Relaxed point defects in Sr2NiScPO3 (P4/nmm)

Each is one defect in a periodic cell, named by the atoms that it adds and removes. Nearby atoms may have rearranged, and its site needn't be the most stable one. Unless it was free, the lattice is the bulk crystal's, which may come from another functional.

One O vacancy (Ni10O29P10Sc10Sr20, net moment 0.8 μB), relaxed in PBEsol:
79
Lattice="-4.0102 -8.0205 0 -8.0205 4.0102 0 4.0102 0 -15.0686" pbc="T T T"
P -5.017 -5.008 -14.069
P -1.011 -5.018 -14.068
P -5.001 -0.994 -14.067
P -0.996 -1.012 -14.052
P 3.005 -1.005 -14.015
Sr -7.01 -3.006 -12.479
Sr -3.008 -3.013 -12.428
Sr 1 -3.01 -12.441
Sr -3.01 0.997 -12.441
Sr 1.002 1.013 -12.441
O -0.991 -7.013 -10.893
O -7.019 -5.004 -10.892
O -5.022 -3.011 -10.898
O -0.996 -3.014 -10.865
O -7.014 -1.012 -10.89
O -3.013 -1.01 -10.865
O 1.007 -0.995 -10.856
O -1.009 1.008 -10.853
O -3.008 -5.013 -10.812
O -5.013 1.002 -10.803
Sc -1.002 -1.003 -10.553
Sc -5.018 -5.009 -10.537
Sc -0.997 -5.017 -10.539
Sc -5.016 -1.007 -10.538
Sc -5.009 3.013 -10.547
Sr -7.019 -3.01 -8.999
Sr -2.966 -7.059 -8.89
Sr -3.043 -2.967 -8.883
Sr -7.056 0.971 -8.89
Sr -2.972 1.041 -8.89
O -0.893 -5.068 -8.551
O -5.128 -4.951 -8.55
O -5.06 -1.12 -8.551
O -1.006 -1.013 -8.578
O -4.959 3.123 -8.555
O -3.117 -6.985 -6.493
O -2.9 -3.045 -6.49
O -3.045 0.899 -6.492
O -6.979 1.108 -6.492
Sr -1.002 -1.002 -6.202
Sr -5.084 2.931 -6.15
Sr -4.935 -5.084 -6.149
Sr -1.079 -4.941 -6.148
Sr -4.941 -0.925 -6.148
Sc -3.016 -7.026 -4.512
Sc -2.999 -3 -4.51
Sc -7.025 1.011 -4.511
Sc -3 0.995 -4.511
O -7.018 -5.008 -4.318
O -9.018 -3.008 -4.324
Sc -7.018 -3.008 -4.257
O -5.017 -3.008 -4.321
O -7.018 -1.007 -4.318
O -3.007 -5.013 -4.187
O -0.997 -3.011 -4.172
O -3.012 -1.007 -4.172
O -5.013 1.003 -4.187
O -1.008 1.006 -4.171
O -7.014 3.012 -4.171
Sr -9.05 -5.041 -2.612
Sr -4.985 -5.041 -2.612
Sr -9.05 -0.975 -2.612
Sr -4.985 -0.974 -2.613
Sr -1.003 -1.002 -2.619
P -7.016 -3.007 -1.205
P -10.999 -3.015 -1.032
P -3.037 -2.998 -1.03
P -7.027 0.973 -1.03
P -3.003 1.032 -1.029
Ni -4.995 -7.043 -0.008
Ni -7.029 -4.958 -0.04
Ni -3.006 -5.01 -0.01
Ni -8.969 -2.995 -0.041
Ni -5.065 -3.017 -0.036
Ni -7 -1.055 -0.036
Ni -2.987 -0.981 -0.003
Ni -9.045 1.027 -0.007
Ni -5.015 0.996 -0.005
Ni -7.042 2.986 -0.008
